Relaxed point defects in CaLaAl3O7 (P21)

Each is one defect in a periodic cell, named by the atoms that it adds and removes. Nearby atoms may have rearranged, and its site needn't be the most stable one. Unless it was free, the lattice is the bulk crystal's, which may come from another functional.

One O vacancy (Al24Ca8La8O55, charge +2), loosely relaxed in r2SCAN:
95
Lattice="0.0742 -7.8075 -7.7961 -0.0742 -7.8075 7.7961 -10.2414 0 -7.8347" pbc="T T T"
Ca -10.191 -7.653 -12.563
Al -7.997 -6.353 -10.995
O -8.677 -7.897 -10.559
O -3.528 -7.796 -10.36
O -8.58 -5.204 -9.858
Al -7.768 -9.048 -9.647
Al -7.495 -11.56 -9.366
O -8.657 -2.564 -9.051
Al -7.874 -4.098 -8.724
O -6.134 -4.143 -8.694
O -8.457 -10.305 -8.591
O -6.677 -8.222 -8.561
O -1.5 -8.375 -8.421
La -5.036 -6.395 -8.432
O -8.706 -4.593 -7.238
O -3.537 -4.601 -7.205
La -10.238 -2.578 -7.111
La -5.067 -10.409 -7.031
O -9.199 -7.951 -7.023
Al -7.465 -7.909 -6.972
O -9.198 -0.207 -6.996
Al -2.306 -7.961 -6.893
O -4.04 -7.944 -6.934
O -6.654 -6.401 -6.583
O -1.47 -6.452 -6.519
Al -7.714 -5.181 -5.909
Al -2.491 -5.173 -5.89
O -6.745 -9.006 -5.838
O -1.596 -9.042 -5.739
O -6.797 -1.164 -5.551
Al -7.076 -13.268 -5.263
O -6.626 -11.608 -5.281
O -6.681 -3.875 -5.319
O -9.27 -2.577 -4.911
O -8.735 -13.635 -4.751
O -9.223 -10.177 -4.837
O -4.069 -10.189 -4.79
O -4.077 -2.43 -4.82
Al -7.489 -10.158 -4.74
Al -2.335 -10.235 -4.692
Al -7.568 -2.482 -4.672
Ca -5.03 -7.84 -4.571
O -8.693 -5.898 -4.641
O -3.518 -5.865 -4.639
Ca -10.168 -7.817 -4.548
O -6.383 -13.969 -3.694
Ca -5.052 -4.209 -3.594
Ca -0.102 -11.889 -3.463
Ca -0.039 -3.922 -3.302
O -6.756 -9.761 -3.191
Al -2.763 -14.135 -3.119
Ca -5.143 -11.482 -3.14
O -1.623 -10.04 -3.111
Al -7.914 -6.284 -3.12
O -6.181 -6.306 -3.068
Al -2.72 -6.31 -3.128
O -0.993 -6.285 -3.066
O -1.639 -2.103 -3.101
O -7.14 -2.536 -2.922
O -3.485 -7.819 -2.616
O -8.708 -7.742 -2.516
O -3.485 -12.926 -2.075
O -3.478 -5.136 -2.07
O -8.617 -5.039 -2.053
Al -7.732 -9.085 -1.903
Al -2.548 -9.145 -1.931
Al -2.589 -1.276 -1.892
O -3.602 -10.36 -1.194
O -3.514 -2.482 -1.034
Al -2.749 -11.877 -0.887
O -6.074 -4.175 -0.874
Al -2.806 -4.072 -0.874
La -0.052 -14.301 -0.782
La -5.185 -6.436 -0.763
O -1.072 -4.155 -0.797
O -1.02 -11.973 -0.686
La -0.086 -6.413 -0.726
O -1.546 -8.56 -0.588
O -6.725 -8.541 -0.539
O -3.675 -4.624 0.59
La -5.169 -10.344 0.721
La -0.021 -10.256 0.787
O -4.127 -8.067 0.815
Al -7.543 -7.978 0.946
Al -2.396 -7.988 0.874
O -1.633 -6.433 1.095
O -6.735 -6.424 1.156
Al -2.628 -5.22 1.868
O -1.674 -8.965 2.121
O -1.598 -11.648 2.52
O -1.651 -3.91 2.49
Al -2.416 -10.197 3.128
Ca -4.959 -7.847 3.142
O -3.529 -6.035 3.109
O -1.098 -6.343 4.788

One O vacancy (Al24Ca8La8O55), loosely relaxed in r2SCAN:
95
Lattice="0.0742 -7.8075 -7.7961 -0.0742 -7.8075 7.7961 -10.2414 0 -7.8347" pbc="T T T"
O -8.542 -6.024 -12.507
Ca -10.086 -7.827 -12.363
Al -7.821 -6.316 -10.946
O -6.091 -6.339 -10.818
O -8.622 -7.793 -10.371
O -3.443 -7.792 -10.355
O -8.577 -5.123 -9.901
Al -7.634 -9.097 -9.726
O -8.656 -10.327 -8.999
O -8.658 -2.512 -8.978
Al -7.864 -11.873 -8.719
Al -7.871 -4.057 -8.72
O -6.143 -4.13 -8.628
La -5.106 -6.458 -8.55
O -6.624 -8.495 -8.412
O -8.725 -12.386 -7.245
O -8.711 -4.57 -7.231
O -3.542 -4.568 -7.206
La -10.24 -10.355 -7.149
La -10.227 -2.53 -7.102
La -5.084 -10.364 -7.045
O -9.19 -8.033 -7.01
O -4.029 -8.031 -6.987
O -9.195 -0.229 -7.015
Al -7.453 -7.987 -6.917
Al -2.298 -7.969 -6.919
O -6.69 -6.424 -6.675
O -1.515 -6.417 -6.678
Al -7.693 -12.982 -5.929
Al -7.672 -5.176 -5.938
Al -2.513 -5.196 -5.913
O -6.745 -9.028 -5.723
O -1.584 -9.002 -5.715
O -6.743 -1.181 -5.745
O -6.68 -11.691 -5.29
O -6.699 -3.863 -5.288
O -4.063 -10.221 -4.788
O -9.229 -2.402 -4.824
O -4.057 -2.417 -4.807
Al -7.633 -10.233 -4.709
Al -2.334 -10.204 -4.679
O -3.461 -6.004 -4.692
O -8.634 -5.943 -4.702
Al -7.496 -2.386 -4.713
Ca -10.217 -7.648 -4.643
Ca -5.029 -7.852 -4.526
Ca -5.262 -11.697 -3.315
Ca -0.057 -11.708 -3.27
Ca -5.228 -3.913 -3.29
O -6.764 -9.885 -3.176
Al -7.894 -6.297 -3.154
Ca -0.119 -3.979 -3.193
O -6.754 -2.075 -3.163
Al -2.75 -14.105 -3.123
O -1.596 -9.881 -3.127
Al -2.742 -6.307 -3.133
O -1.613 -2.128 -3.117
O -6.163 -6.308 -3.044
O -1.006 -6.307 -3.008
O -8.706 -7.764 -2.582
O -3.531 -7.783 -2.554
O -3.514 -12.905 -2.1
O -8.652 -5.098 -2.121
O -3.496 -5.098 -2.11
Al -7.73 -9.098 -1.956
Al -2.557 -9.091 -1.904
Al -2.558 -1.303 -1.9
O -3.561 -10.312 -1.152
O -3.563 -2.518 -1.137
Al -2.798 -11.87 -0.905
O -6.21 -4.119 -0.855
Al -2.792 -4.071 -0.897
La -0.005 -14.27 -0.752
O -1.062 -11.915 -0.843
La -5.179 -6.443 -0.76
O -1.057 -4.15 -0.836
La 0.006 -6.46 -0.732
O -6.704 -8.481 -0.642
O -1.532 -8.475 -0.596
O -1.528 -0.682 -0.606
O -3.608 -4.614 0.586
La -5.15 -10.347 0.717
Al -7.537 -7.96 0.845
O -4.09 -8.023 0.818
Al -2.362 -7.97 0.902
O -6.776 -6.4 1.079
O -1.543 -6.441 1.211
Al -2.589 -5.201 1.901
O -1.63 -9.025 2.083
O -1.595 -11.701 2.542
O -1.621 -3.88 2.546
Al -2.398 -10.225 3.113
O -3.548 -6.006 3.114
Ca -5.084 -7.832 3.272
O -1.09 -6.28 4.768

One O vacancy (Al24Ca8La8O55, charge +1, atomic moments summing to 0.3 μB), loosely relaxed in r2SCAN:
95
Lattice="0.0742 -7.8075 -7.7961 -0.0742 -7.8075 7.7961 -10.2414 0 -7.8347" pbc="T T T"
O -8.559 -6.02 -12.501
Ca -10.093 -7.852 -12.341
Al -7.823 -6.315 -10.943
O -6.092 -6.334 -10.811
O -3.431 -7.81 -10.367
O -8.622 -7.786 -10.35
O -8.589 -5.114 -9.912
Al -7.634 -9.104 -9.732
O -8.676 -10.34 -9.04
O -8.685 -2.518 -8.989
Al -7.865 -11.871 -8.705
Al -7.876 -4.054 -8.727
La -10.224 -6.472 -8.557
O -6.147 -4.142 -8.626
La -5.117 -6.463 -8.535
O -6.641 -8.515 -8.394
O -8.728 -12.304 -7.2
O -8.713 -4.577 -7.24
O -3.534 -4.544 -7.188
La -5.038 -10.357 -7.086
La -10.232 -2.535 -7.091
O -4.03 -8.031 -6.99
O -9.2 -0.232 -7.032
O -9.197 -8.07 -6.949
Al -7.461 -7.985 -6.91
Al -2.295 -7.965 -6.927
O -1.516 -6.409 -6.706
O -6.698 -6.431 -6.647
Al -7.71 -13.006 -5.934
Al -7.669 -5.153 -5.938
Al -2.49 -5.186 -5.917
O -6.748 -9.019 -5.708
O -1.594 -8.998 -5.717
O -6.739 -1.161 -5.747
O -6.701 -11.726 -5.264
O -6.686 -3.839 -5.31
O -4.081 -10.23 -4.798
O -9.224 -2.387 -4.828
O -4.038 -2.423 -4.811
Al -7.429 -10.243 -4.683
Al -2.347 -10.201 -4.682
O -3.432 -5.998 -4.696
O -8.653 -5.864 -4.685
Al -7.49 -2.369 -4.72
Ca -4.987 -7.792 -4.568
Ca -5.21 -11.76 -3.276
Ca -0.038 -11.694 -3.269
Ca -5.227 -3.909 -3.311
Al -7.897 -6.302 -3.163
O -6.741 -2.06 -3.17
Al -2.758 -14.109 -3.114
O -6.778 -9.947 -3.114
O -1.599 -9.87 -3.134
O -6.164 -6.305 -3.069
Al -2.74 -6.31 -3.128
Ca -0.191 -4.044 -3.129
O -1.598 -2.154 -3.116
O -1.006 -6.316 -2.982
O -8.701 -7.804 -2.671
O -3.544 -7.778 -2.561
O -3.522 -12.933 -2.067
O -8.646 -5.15 -2.066
O -3.499 -5.091 -2.123
Al -7.753 -9.095 -1.937
Al -2.571 -9.087 -1.913
Al -2.539 -1.313 -1.907
O -3.573 -10.317 -1.172
O -3.538 -2.523 -1.125
Al -2.81 -11.868 -0.901
O -1.072 -11.895 -0.859
Al -2.788 -4.088 -0.897
La -0.02 -14.286 -0.76
La -5.185 -6.448 -0.777
O -1.054 -4.189 -0.835
O -6.209 -4.1 -0.847
O -6.716 -8.475 -0.649
O -1.54 -8.475 -0.596
O -1.52 -0.686 -0.611
La -0.051 -10.355 0.605
O -3.608 -4.635 0.578
La -5.149 -10.342 0.718
Al -7.543 -7.958 0.839
O -4.092 -8.013 0.818
Al -2.368 -7.973 0.907
O -6.8 -6.387 1.043
O -1.531 -6.455 1.265
Al -2.6 -5.198 1.911
O -1.613 -9.032 2.076
O -1.551 -11.699 2.536
O -1.625 -3.874 2.54
Al -2.381 -10.231 3.108
Ca -0.039 -7.492 3.104
O -3.57 -5.981 3.133
Ca -5.082 -7.849 3.286
O -1.099 -6.252 4.764

One O vacancy (Al24Ca8La8O55, charge -2), loosely relaxed in r2SCAN:
95
Lattice="0.0742 -7.8075 -7.7961 -0.0742 -7.8075 7.7961 -10.2414 0 -7.8347" pbc="T T T"
Ca -10.042 -7.753 -12.356
O -8.573 -5.862 -12.34
O -6.061 -6.267 -10.935
Al -7.82 -6.167 -10.694
O -8.617 -7.801 -10.447
O -3.468 -7.803 -10.404
Al -7.644 -9.085 -9.725
O -8.655 -10.325 -8.97
O -8.611 -2.632 -9.02
Al -7.872 -4.323 -8.848
Al -7.877 -11.874 -8.68
O -6.115 -4.049 -8.662
La -10.131 -6.471 -8.551
La -5.244 -6.411 -8.594
O -6.557 -8.604 -8.412
O -8.698 -12.389 -7.181
O -8.689 -4.576 -7.214
O -3.556 -4.557 -7.212
La -10.225 -10.347 -7.065
La -5.089 -10.326 -7.065
La -10.165 -2.579 -7.126
O -4.035 -8.038 -6.965
Al -7.473 -7.883 -7.024
O -9.185 -0.188 -7.002
O -9.214 -8.096 -6.893
Al -2.308 -7.975 -6.916
O -1.531 -6.418 -6.657
O -6.543 -6.473 -6.401
Al -7.662 -5.205 -5.912
Al -2.538 -5.186 -5.919
Al -7.688 -12.993 -5.838
O -6.794 -9.014 -5.818
O -1.56 -9.007 -5.729
O -6.76 -1.204 -5.745
O -6.69 -11.657 -5.282
O -6.698 -3.875 -5.27
O -9.24 -10.227 -4.794
O -4.061 -10.244 -4.823
O -9.229 -2.441 -4.823
O -4.084 -2.434 -4.804
Al -7.503 -10.177 -4.728
Al -2.333 -10.203 -4.703
Ca -5.107 -7.705 -4.678
O -3.486 -5.963 -4.68
O -8.668 -5.934 -4.665
Al -7.502 -2.405 -4.704
Ca -10.163 -7.815 -4.6
Ca -5.251 -11.696 -3.298
Ca -0.066 -11.738 -3.293
Ca -0.053 -3.953 -3.287
Ca -5.233 -3.911 -3.287
O -6.735 -9.815 -3.199
Al -2.759 -14.115 -3.136
O -1.617 -9.916 -3.134
Al -7.918 -6.309 -3.128
Al -2.734 -6.304 -3.135
O -1.005 -6.295 -3.07
O -6.776 -2.107 -3.149
O -1.625 -2.11 -3.131
O -6.186 -6.284 -3.025
O -8.697 -7.807 -2.571
O -3.523 -7.775 -2.551
O -3.508 -12.895 -2.126
O -8.67 -5.121 -2.072
O -3.497 -5.096 -2.106
Al -7.725 -9.151 -1.928
Al -2.551 -9.093 -1.91
Al -2.579 -1.291 -1.919
O -3.563 -10.312 -1.158
O -3.576 -2.52 -1.165
Al -2.803 -11.874 -0.912
Al -2.78 -4.063 -0.901
O -1.069 -11.949 -0.825
La -5.17 -6.437 -0.766
O -6.221 -4.151 -0.842
O -1.054 -4.091 -0.809
La -0.047 -14.25 -0.747
O -6.719 -8.47 -0.628
O -1.513 -8.512 -0.603
O -1.554 -0.659 -0.623
O -3.613 -4.607 0.574
La -5.167 -10.362 0.704
O -4.085 -8.003 0.778
Al -7.531 -7.953 0.864
Al -2.348 -7.956 0.866
O -6.758 -6.417 1.187
O -1.546 -6.428 1.171
Al -2.576 -5.2 1.875
O -1.681 -9.006 2.083
O -1.626 -11.685 2.518
O -1.614 -3.887 2.539
Al -2.428 -10.215 3.108
O -3.532 -6.004 3.09
Ca -5.121 -7.761 3.22
O -1.096 -6.321 4.782

One O vacancy (Al24Ca8La8O55, charge -1, atomic moments summing to 0.4 μB), relaxed in r2SCAN:
95
Lattice="0.0742 -7.8075 -7.7961 -0.0742 -7.8075 7.7961 -10.2414 0 -7.8347" pbc="T T T"
Ca -10.053 -7.758 -12.356
O -8.587 -5.842 -12.351
O -6.068 -6.28 -10.908
Al -7.823 -6.158 -10.745
O -8.619 -7.758 -10.4
O -3.464 -7.799 -10.387
Al -7.655 -9.076 -9.723
O -8.652 -10.316 -8.96
O -8.636 -2.628 -9.042
Al -7.874 -4.27 -8.858
Al -7.876 -11.869 -8.687
La -10.185 -6.457 -8.559
La -5.196 -6.416 -8.585
O -6.123 -4.083 -8.646
O -6.606 -8.52 -8.411
O -8.694 -4.617 -7.257
O -8.705 -12.387 -7.193
O -3.557 -4.572 -7.213
La -10.233 -10.348 -7.078
La -5.068 -10.344 -7.06
La -10.182 -2.574 -7.117
O -4.029 -8.024 -6.976
O -9.189 -0.202 -6.995
O -9.191 -8.047 -6.939
Al -2.298 -7.973 -6.915
Al -7.454 -7.944 -6.95
O -1.519 -6.419 -6.65
O -6.598 -6.463 -6.492
Al -7.693 -12.99 -5.858
Al -7.679 -5.199 -5.923
Al -2.531 -5.187 -5.919
O -6.755 -9.025 -5.768
O -1.559 -9.006 -5.725
O -6.756 -1.204 -5.739
O -6.685 -11.67 -5.285
O -6.71 -3.877 -5.279
O -9.232 -10.222 -4.812
O -4.053 -10.246 -4.825
O -9.232 -2.435 -4.827
O -4.088 -2.432 -4.805
Al -7.497 -10.201 -4.71
Al -2.324 -10.207 -4.701
O -3.477 -5.966 -4.68
O -8.667 -5.939 -4.674
Al -7.504 -2.404 -4.703
Ca -10.167 -7.806 -4.594
Ca -5.063 -7.726 -4.642
Ca -5.224 -11.708 -3.307
Ca -0.063 -11.749 -3.298
Ca -5.239 -3.916 -3.292
Ca -0.064 -3.93 -3.313
O -6.739 -9.862 -3.174
Al -2.749 -14.117 -3.133
O -1.612 -9.919 -3.131
Al -7.911 -6.307 -3.137
Al -2.735 -6.301 -3.131
O -6.786 -2.097 -3.144
O -1.627 -2.115 -3.131
O -6.178 -6.291 -3.039
O -1.002 -6.293 -3.037
O -8.689 -7.806 -2.584
O -3.523 -7.78 -2.563
O -3.501 -12.907 -2.111
O -8.661 -5.116 -2.082
O -3.501 -5.097 -2.103
Al -7.727 -9.147 -1.93
Al -2.553 -9.096 -1.911
Al -2.57 -1.291 -1.913
O -3.562 -10.316 -1.157
O -3.565 -2.516 -1.149
Al -2.797 -11.874 -0.906
Al -2.781 -4.066 -0.9
O -1.064 -11.944 -0.815
La -5.176 -6.438 -0.765
O -6.219 -4.141 -0.836
O -1.052 -4.122 -0.81
La -0.037 -14.25 -0.744
O -6.724 -8.481 -0.625
O -1.521 -8.495 -0.605
O -1.541 -0.664 -0.619
O -3.618 -4.604 0.577
La -5.164 -10.362 0.709
O -4.098 -8.006 0.785
Al -7.534 -7.962 0.866
Al -2.364 -7.961 0.871
O -6.768 -6.421 1.182
O -1.56 -6.428 1.158
Al -2.581 -5.197 1.878
O -1.677 -9.003 2.083
O -1.625 -11.681 2.52
O -1.605 -3.886 2.529
Al -2.434 -10.211 3.107
O -3.534 -5.993 3.101
Ca -5.115 -7.77 3.224
O -1.088 -6.32 4.777

One O vacancy (Al24Ca8La8O55, charge +2), loosely relaxed in HSE06:
95
Lattice="0.0742 -7.8075 -7.7961 -0.0742 -7.8075 7.7961 -10.2414 0 -7.8347" pbc="T T T"
Ca -10.183 -7.652 -12.567
Al -7.989 -6.351 -10.996
O -8.668 -7.896 -10.561
O -3.527 -7.794 -10.357
O -8.585 -5.202 -9.857
Al -7.775 -9.046 -9.64
Al -7.501 -11.564 -9.364
O -8.659 -2.564 -9.038
Al -7.875 -4.099 -8.717
O -6.136 -4.148 -8.686
O -8.461 -10.312 -8.599
O -6.669 -8.221 -8.571
La -5.03 -6.393 -8.416
O -8.714 -4.589 -7.231
O -3.546 -4.603 -7.198
La -10.236 -2.576 -7.106
La -5.065 -10.408 -7.033
O -9.195 -7.949 -7.039
Al -7.461 -7.914 -6.981
O -9.197 -0.213 -7.007
Al -2.3 -7.968 -6.901
O -4.032 -7.945 -6.942
O -6.659 -6.398 -6.595
O -1.471 -6.454 -6.537
Al -7.717 -5.184 -5.908
Al -2.486 -5.174 -5.894
O -6.736 -9.006 -5.841
O -1.59 -9.04 -5.736
O -6.799 -1.171 -5.56
Al -7.074 -13.263 -5.27
O -6.618 -11.604 -5.281
O -6.682 -3.879 -5.316
O -9.223 -10.175 -4.862
O -9.272 -2.578 -4.913
O -8.73 -13.641 -4.755
O -4.067 -10.189 -4.79
O -4.077 -2.433 -4.833
Al -7.49 -10.157 -4.748
Al -2.336 -10.232 -4.691
Al -7.573 -2.485 -4.681
Ca -5.019 -7.835 -4.563
O -8.685 -5.914 -4.639
O -3.504 -5.872 -4.638
Ca -10.175 -7.812 -4.539
O -6.376 -13.964 -3.705
Ca -5.036 -4.216 -3.602
Ca -0.105 -11.876 -3.457
Ca -0.051 -3.912 -3.312
O -6.77 -9.765 -3.191
Al -2.764 -14.132 -3.11
Ca -5.143 -11.472 -3.138
O -1.632 -10.041 -3.107
Al -7.916 -6.286 -3.109
O -6.183 -6.301 -3.054
Al -2.714 -6.314 -3.122
O -0.987 -6.291 -3.057
O -1.653 -2.105 -3.108
O -7.153 -2.534 -2.927
O -3.482 -7.821 -2.609
O -8.713 -7.742 -2.506
O -3.49 -12.927 -2.063
O -3.479 -5.139 -2.069
O -8.627 -5.045 -2.043
Al -7.735 -9.086 -1.895
Al -2.545 -9.144 -1.923
Al -2.595 -1.279 -1.892
O -3.588 -10.358 -1.173
O -3.517 -2.483 -1.03
Al -2.746 -11.882 -0.875
O -6.081 -4.175 -0.873
Al -2.809 -4.071 -0.871
La -0.05 -14.306 -0.782
La -5.191 -6.431 -0.758
O -1.077 -4.151 -0.787
O -1.021 -11.98 -0.666
La -0.091 -6.4 -0.727
O -1.537 -8.556 -0.586
O -1.566 -0.575 -0.633
O -6.719 -8.543 -0.538
O -3.681 -4.621 0.594
La -5.169 -10.342 0.716
La -0.025 -10.248 0.773
O -4.126 -8.069 0.809
Al -7.545 -7.977 0.941
Al -2.398 -7.983 0.869
O -1.64 -6.426 1.085
O -6.741 -6.421 1.153
Al -2.626 -5.215 1.868
O -1.672 -8.964 2.109
O -1.599 -11.646 2.517
O -1.651 -3.907 2.496
Al -2.419 -10.196 3.117
Ca -4.96 -7.851 3.139
O -3.514 -6.041 3.11
O -1.101 -6.337 4.799

One O vacancy (Al24Ca8La8O55, charge +1, atomic moments summing to 0.3 μB), relaxed in HSE06:
95
Lattice="0.0742 -7.8075 -7.7961 -0.0742 -7.8075 7.7961 -10.2414 0 -7.8347" pbc="T T T"
O -8.529 -5.998 -12.534
Ca -10.097 -7.845 -12.361
Al -7.816 -6.326 -10.952
O -6.085 -6.314 -10.85
O -8.607 -7.82 -10.407
O -3.45 -7.784 -10.349
O -8.582 -5.126 -9.927
Al -7.641 -9.097 -9.688
O -8.685 -2.534 -8.994
Al -7.744 -11.847 -8.766
O -8.575 -10.328 -8.8
Al -7.881 -4.073 -8.729
O -6.15 -4.128 -8.634
La -5.104 -6.411 -8.537
O -6.617 -8.422 -8.425
O -8.723 -4.593 -7.244
O -3.563 -4.59 -7.204
La -10.241 -2.563 -7.096
O -9.221 -0.254 -7.055
La -5.033 -10.331 -7.048
O -9.19 -7.981 -6.971
O -4.033 -8.021 -6.979
Al -2.304 -7.976 -6.896
Al -7.453 -7.947 -6.924
O -1.511 -6.428 -6.669
O -6.68 -6.404 -6.62
Al -7.629 -12.994 -5.909
Al -2.511 -5.193 -5.919
Al -7.688 -5.149 -5.922
O -6.74 -8.995 -5.734
O -1.592 -9.015 -5.699
O -6.764 -1.099 -5.685
O -6.675 -11.677 -5.329
O -6.695 -3.816 -5.34
O -9.23 -10.295 -4.905
O -4.072 -10.231 -4.786
O -9.24 -2.427 -4.842
O -4.084 -2.388 -4.793
Al -7.506 -10.213 -4.739
Al -2.342 -10.22 -4.665
O -3.447 -5.995 -4.684
Al -7.512 -2.37 -4.713
Ca -4.997 -7.788 -4.576
Ca -10.171 -7.73 -4.621
O -8.657 -5.844 -4.63
Ca -0.056 -11.793 -3.365
Ca -5.22 -11.718 -3.274
Ca -5.204 -3.926 -3.327
Ca -0.081 -3.913 -3.275
O -6.813 -9.962 -3.163
Al -2.744 -14.108 -3.126
O -1.601 -9.947 -3.105
Al -7.896 -6.297 -3.117
Al -2.716 -6.315 -3.132
O -6.848 -2.199 -3.103
O -1.625 -2.113 -3.124
O -6.168 -6.302 -3.045
O -0.987 -6.324 -3.021
O -8.683 -7.806 -2.632
O -3.508 -7.799 -2.563
O -3.468 -12.9 -2.084
O -3.491 -5.122 -2.102
O -8.651 -5.15 -1.983
Al -7.734 -9.128 -1.941
Al -2.539 -9.108 -1.894
Al -2.572 -1.304 -1.904
O -3.525 -10.321 -1.101
O -3.572 -2.522 -1.149
Al -2.753 -11.879 -0.868
O -6.123 -4.122 -0.86
Al -2.799 -4.076 -0.899
La -0.086 -14.343 -0.794
La -5.158 -6.472 -0.809
O -1.069 -4.143 -0.817
O -1.015 -11.964 -0.729
La -0.029 -6.413 -0.743
O -6.697 -8.546 -0.628
O -1.518 -8.485 -0.583
O -1.553 -0.693 -0.597
O -3.634 -4.583 0.589
La -5.153 -10.346 0.724
La -0.044 -10.269 0.757
Al -7.568 -7.982 0.82
O -4.118 -8.005 0.796
Al -2.39 -7.947 0.884
O -6.912 -6.352 0.895
O -1.59 -6.411 1.145
Al -2.611 -5.192 1.885
O -1.676 -8.977 2.095
O -1.63 -11.668 2.517
O -1.629 -3.893 2.548
Al -2.428 -10.202 3.113
O -3.545 -6.006 3.114
Ca -5.038 -7.845 3.291
O -1.082 -6.324 4.766

One O vacancy (Al24Ca8La8O55), loosely relaxed in HSE06:
95
Lattice="0.0742 -7.8075 -7.7961 -0.0742 -7.8075 7.7961 -10.2414 0 -7.8347" pbc="T T T"
Ca -10.085 -7.795 -12.391
Al -7.819 -6.293 -10.99
O -6.089 -6.31 -10.838
O -8.603 -7.789 -10.413
O -3.456 -7.788 -10.358
O -8.581 -5.103 -9.935
Al -7.654 -9.109 -9.714
O -8.652 -2.517 -8.963
O -8.635 -10.343 -8.912
Al -7.873 -4.07 -8.723
Al -7.86 -11.909 -8.571
La -5.11 -6.435 -8.563
O -6.144 -4.129 -8.634
O -6.626 -8.468 -8.426
O -8.716 -4.593 -7.238
O -3.56 -4.598 -7.208
La -5.064 -10.354 -7.068
La -10.221 -2.553 -7.085
O -9.186 -8.008 -7.005
O -4.033 -8.037 -7.003
O -9.192 -0.229 -7.036
Al -7.453 -7.962 -6.936
Al -2.306 -7.982 -6.91
O -6.684 -6.411 -6.668
O -1.515 -6.434 -6.673
Al -7.719 -12.93 -6.037
Al -7.686 -5.181 -5.921
Al -2.517 -5.206 -5.919
O -6.742 -9.001 -5.737
O -1.585 -9.012 -5.707
O -6.747 -1.177 -5.74
O -6.697 -11.69 -5.273
O -6.709 -3.863 -5.291
O -9.237 -10.22 -4.853
O -8.626 -13.767 -4.759
O -4.069 -10.229 -4.798
O -9.234 -2.419 -4.827
O -4.082 -2.408 -4.806
Al -7.504 -10.213 -4.719
Al -2.339 -10.221 -4.676
O -3.444 -6.03 -4.693
O -8.634 -5.932 -4.655
Al -7.503 -2.387 -4.715
Ca -10.148 -7.791 -4.576
Ca -5.005 -7.82 -4.538
Ca -5.243 -11.737 -3.311
Ca -0.041 -11.725 -3.26
Ca -5.255 -3.893 -3.255
Ca -0.074 -3.917 -3.3
O -6.788 -9.917 -3.154
O -6.788 -2.094 -3.153
Al -2.739 -14.115 -3.13
O -1.613 -9.935 -3.113
Al -7.896 -6.289 -3.107
Al -2.729 -6.315 -3.129
O -1.629 -2.114 -3.131
O -6.166 -6.32 -3.029
O -0.998 -6.316 -3.017
O -8.692 -7.792 -2.591
O -3.513 -7.8 -2.556
O -3.48 -12.906 -2.097
O -3.491 -5.111 -2.104
O -8.655 -5.134 -2.009
Al -7.72 -9.105 -1.926
Al -2.546 -9.109 -1.893
Al -2.574 -1.303 -1.909
O -3.579 -2.524 -1.16
O -3.535 -10.323 -1.109
Al -2.769 -11.884 -0.88
O -6.185 -4.115 -0.867
Al -2.791 -4.069 -0.902
La -0.059 -14.311 -0.781
O -1.033 -11.951 -0.772
La -5.18 -6.439 -0.772
La -0.015 -6.43 -0.756
O -1.06 -4.13 -0.816
O -6.69 -8.485 -0.633
O -1.513 -8.484 -0.597
O -1.544 -0.701 -0.603
O -3.625 -4.576 0.588
La -5.139 -10.354 0.729
La -0.009 -10.299 0.739
Al -7.535 -7.956 0.847
O -4.099 -8.024 0.791
Al -2.372 -7.958 0.878
O -6.767 -6.398 1.077
O -1.59 -6.409 1.12
Al -2.594 -5.19 1.882
O -1.662 -8.991 2.088
O -1.633 -11.686 2.525
O -1.616 -3.89 2.547
Al -2.428 -10.209 3.104
O -3.532 -6.005 3.107
Ca -5.088 -7.808 3.251
O -1.081 -6.338 4.776
